Relaxed point defects in MgSiCu2Te4 (I-42m)

Each is one defect in a periodic cell, named by the atoms that it adds and removes. Nearby atoms may have rearranged, and its site needn't be the most stable one. Unless it was free, the lattice is the bulk crystal's, which may come from another functional.

One interstitial H atom (Cu12HMg6Si6Te24, charge -1), loosely relaxed in r2SCAN+rVV10:
49
Lattice="3.055 -9.165 -5.8707 3.055 9.165 -5.8707 9.165 -3.055 5.8707" pbc="T T T"
Cu 6.135 -2.978 -8.814
Cu 9.232 -0.032 -8.662
Cu 6.03 3.114 -8.638
Te 4.663 -4.618 -7.499
Te 4.649 1.406 -7.351
Te 7.581 -1.447 -7.347
Si 5.63 -6.584 -6.167
Mg 3.216 -8.995 -5.856
Si 6.138 -0.003 -5.841
Mg 3.057 3.095 -5.801
Mg 9.109 -3.16 -5.714
Te 7.383 -4.854 -4.474
Te 13.705 -4.614 -4.35
Te 4.74 -1.471 -4.33
Te 10.816 -1.409 -4.291
Te 7.557 1.453 -4.293
Te 4.728 4.743 -4.276
Te 4.648 -7.543 -4.004
Cu 9.104 -6.028 -3.04
Cu 6.209 -3.144 -3.017
Cu 3.142 -0.015 -3.008
Cu 12.235 -3.066 -2.934
Cu 9.181 0.018 -2.921
Cu 6.175 3.12 -2.91
Te 10.576 -4.484 -1.585
Te 7.759 -1.657 -1.587
Te 4.544 1.612 -1.628
Te 10.614 1.659 -1.55
Te 10.631 -10.514 -1.545
Te 7.823 -7.707 -1.538
Te 4.497 -4.413 -1.533
Te 1.689 -1.585 -1.548
Te 7.788 4.557 -1.54
H 1.667 1.659 -1.049
Si 9.194 -9.146 0.032
Mg 6.136 -6.088 -0.02
Mg 12.22 -6.108 -0.024
Si 3.09 -3.001 0.03
Si 9.198 -3.038 -0.012
Mg 6.141 0.013 -0.044
Si 9.206 3.111 -0.007
Te 7.731 1.707 1.5
Te 10.605 -7.717 1.609
Te 7.766 -4.446 1.564
Te 4.514 -1.576 1.592
Te 10.583 -1.622 1.598
Cu 6.168 -2.994 2.948
Cu 9.143 0.102 2.872
Cu 9.194 -6.056 2.968

One interstitial H atom (Cu24HMg12Si12Te48, charge +1), relaxed in r2SCAN+rVV10:
97
Lattice="-9.165 -9.165 -5.8707 9.165 -9.165 -5.8707 6.11 -6.11 11.7414" pbc="T T T"
Te 1.71 -16.629 -10.151
Cu -0.007 -15.269 -8.815
Te 1.435 -13.638 -7.442
Mg -3.044 -15.279 -5.89
Mg 3.012 -15.314 -5.862
Si -0.008 -12.233 -5.869
Mg -3.043 -9.171 -5.863
Mg 3.03 -9.142 -5.856
Si 6.018 -12.302 -5.764
Te 7.51 -10.817 -4.36
Te 4.685 -19.734 -4.306
Te 1.395 -16.93 -4.289
Te -1.424 -13.648 -4.304
Te -4.693 -10.807 -4.303
Te 1.417 -10.817 -4.31
Te -1.412 -7.525 -4.3
Te 4.675 -7.522 -4.291
Te 4.613 -13.72 -4.235
Cu 9.152 -12.213 -2.96
Cu 6.109 -9.174 -2.966
Cu 3.049 -18.332 -2.919
Cu -0.011 -15.28 -2.923
Cu 6.119 -15.297 -2.894
Cu -3.054 -12.221 -2.93
Cu 3.022 -12.223 -2.898
Cu -6.097 -9.169 -2.922
Cu 0.004 -9.173 -2.941
Cu -3.03 -6.102 -2.937
Cu 3.038 -6.095 -2.92
Te 7.757 -13.848 -1.559
Te -1.64 -10.578 -1.569
Te 4.484 -10.592 -1.575
Te 10.576 -10.587 -1.576
Te 1.639 -7.758 -1.571
Te 7.751 -7.761 -1.588
Te -4.467 -7.724 -1.563
Te 4.467 -4.47 -1.556
Te 4.551 -22.738 -1.51
Te 4.472 -16.71 -1.542
Te 1.616 -13.868 -1.54
Te -1.657 -4.452 -1.52
Mg 6.111 -18.322 0.029
Si 3.061 -15.273 0.011
Si 9.181 -15.261 0.012
Si -3.032 -15.244 -0.008
Mg 0.007 -12.194 0.001
Mg 6.109 -12.222 0.002
Mg 12.212 -12.217 0.011
Si -3.055 -9.163 -0.001
Si 3.076 -9.161 -0.009
Si 9.157 -9.174 -0.002
Mg 0.021 -6.124 -0.001
Si 3.042 -3.066 0.014
Te 4.463 -19.968 1.569
Te 1.657 -16.702 1.573
Te 7.753 -16.672 1.574
Te 4.482 -13.856 1.571
Te 10.603 -13.865 1.606
Te -1.624 -13.842 1.567
Te 1.65 -10.566 1.559
Te 7.749 -10.594 1.567
Te -1.642 -7.733 1.558
Te 4.488 -7.739 1.556
Te 1.632 -4.48 1.573
Cu 9.171 -18.302 2.932
Cu 0.04 -15.248 2.892
Cu -3.026 -12.187 2.9
Cu 3.076 -12.199 2.921
Cu 6.115 -9.165 2.924
Cu 0.014 -9.139 2.915
Cu 3.064 -6.117 2.931
Cu 3.059 -18.335 2.957
Cu 6.116 -15.267 2.952
Cu 12.27 -15.242 3.017
Cu 9.17 -12.221 2.952
Te 4.698 -16.913 4.308
Te 1.451 -13.628 4.289
Te 7.518 -13.614 4.321
Te -1.413 -10.763 4.295
Te 4.691 -10.779 4.314
Te 10.788 -10.792 4.328
Te 1.426 -7.518 4.312
Te 7.522 -7.535 4.319
Te 4.684 -4.686 4.31
Te 10.809 -16.92 4.354
Te -1.364 -16.82 4.357
Si 0.064 -12.156 5.809
Si 6.103 -12.192 5.889
Si 12.198 -12.223 5.886
Mg 3.037 -9.17 5.863
Mg 9.156 -9.158 5.9
H -2.121 -14.453 6.253
Te 4.689 -7.514 7.425
Te 1.427 -10.791 7.458
Te 7.502 -10.77 7.48
Cu 6.128 -9.098 8.886
Mg 5.047 -7.159 10.592

One interstitial H atom (Cu24HMg12Si12Te48, atomic moments summing to 0.6 μB), relaxed in r2SCAN+rVV10:
97
Lattice="-9.165 -9.165 -5.8707 9.165 -9.165 -5.8707 6.11 -6.11 11.7414" pbc="T T T"
Te 1.637 -16.719 -10.061
Cu -0.05 -15.303 -8.796
Te 1.426 -13.67 -7.457
Mg 3.008 -15.328 -5.875
Si 0 -12.249 -5.864
Mg -3.053 -9.171 -5.866
Mg 3.022 -9.158 -5.829
Si 6.022 -12.307 -5.731
Te 4.663 -19.731 -4.308
Te 1.39 -16.934 -4.283
Te -1.423 -13.651 -4.286
Te -4.686 -10.822 -4.298
Te 1.417 -10.831 -4.287
Te 7.521 -10.812 -4.335
Te -1.419 -7.543 -4.278
Te 4.667 -7.536 -4.274
Te 4.6 -13.739 -4.221
Cu 3.034 -18.34 -2.911
Cu -0.014 -15.287 -2.915
Cu 6.098 -15.312 -2.862
Cu -3.052 -12.226 -2.916
Cu 3.022 -12.238 -2.878
Cu 9.148 -12.225 -2.947
Cu -6.119 -9.24 -2.907
Cu -0.001 -9.191 -2.922
Cu 6.105 -9.186 -2.95
Cu -3.033 -6.109 -2.921
Cu 3.038 -6.101 -2.904
Te 4.478 -10.6 -1.555
Te 1.637 -7.766 -1.557
Te -4.494 -7.745 -1.581
Te 4.548 -22.743 -1.499
Te 4.459 -16.728 -1.52
Te 1.6 -13.87 -1.52
Te 7.752 -13.866 -1.549
Te -1.638 -10.594 -1.539
Te 10.562 -10.632 -1.521
Te 7.709 -7.775 -1.534
Te -1.655 -4.457 -1.494
Te 4.472 -4.48 -1.539
Mg 6.119 -18.344 0.027
Si 3.047 -15.283 0.024
Si 9.173 -15.28 0.03
Si -3.034 -15.241 0.013
Mg -0.002 -12.206 0.042
Mg 6.11 -12.235 0.005
Mg 12.21 -12.239 0.044
Si -3.069 -9.156 0.004
Si 3.066 -9.17 0.013
Si 9.143 -9.19 0.022
Mg 0.02 -6.125 0.009
Mg 6.109 -6.113 0.025
Si 3.04 -3.075 0.028
Te 4.456 -19.979 1.579
Te 1.639 -16.721 1.574
Te 7.749 -16.693 1.593
Te 4.492 -13.866 1.56
Te 10.601 -13.888 1.626
Te -1.636 -13.846 1.606
Te 1.651 -10.577 1.587
Te 7.738 -10.613 1.589
Te 4.481 -7.754 1.581
Te -1.653 -7.715 1.551
Te 1.63 -4.491 1.588
Cu 9.178 -18.326 2.941
Cu 0.044 -15.256 2.908
Cu -3.048 -12.168 2.91
Cu 3.081 -12.224 2.926
Cu 6.115 -9.181 2.949
Cu 0.002 -9.126 2.899
Cu 3.064 -6.124 2.949
Cu 3.056 -18.341 2.959
Cu 6.102 -15.287 2.959
Cu 12.268 -15.263 3.04
Cu 9.161 -12.241 2.967
Te 4.689 -16.924 4.324
Te 1.482 -13.664 4.288
Te 7.509 -13.637 4.34
Te 4.692 -10.805 4.324
Te 10.777 -10.807 4.333
Te -1.437 -10.727 4.271
Te 1.417 -7.523 4.316
Te 7.518 -7.541 4.333
Te 4.68 -4.688 4.323
Te 10.802 -16.934 4.385
Te -1.364 -16.826 4.373
Si 0.027 -12.188 5.851
Si 6.096 -12.213 5.911
Si 12.186 -12.236 5.901
Mg 3.019 -9.199 5.862
Mg 9.149 -9.173 5.906
H -2.109 -14.383 6.19
Te 4.679 -7.532 7.428
Te 1.457 -10.781 7.472
Te 7.499 -10.78 7.496
Cu 6.125 -9.101 8.9
Mg 5.035 -7.181 10.6
